Relaxed crystal structures

YNbO4 (I41/a), relaxed in r2SCAN:
{"group": "I4_1/a", "origin": 2, "cell": {"a": 5.198, "c": 10.984}, "sites": [["Y", "4b", 0, 0.25, 0.625], ["Nb", "4a", 0, 0.25, 0.125], ["O", "16f", 0.1774, 0, 0.2146]]}

Li3NbO4 (P63mc), relaxed in r2SCAN:
{"group": "P6_3mc", "cell": {"a": 6.484, "c": 4.885}, "sites": [["Nb", "2b", "1/3", "2/3", 0], ["Li", "6c", 0.8399, 0.1601, 0.9928], ["O", "2b", "1/3", "2/3", 0.3799], ["O", "6c", 0.1749, 0.8251, 0.8918]]}
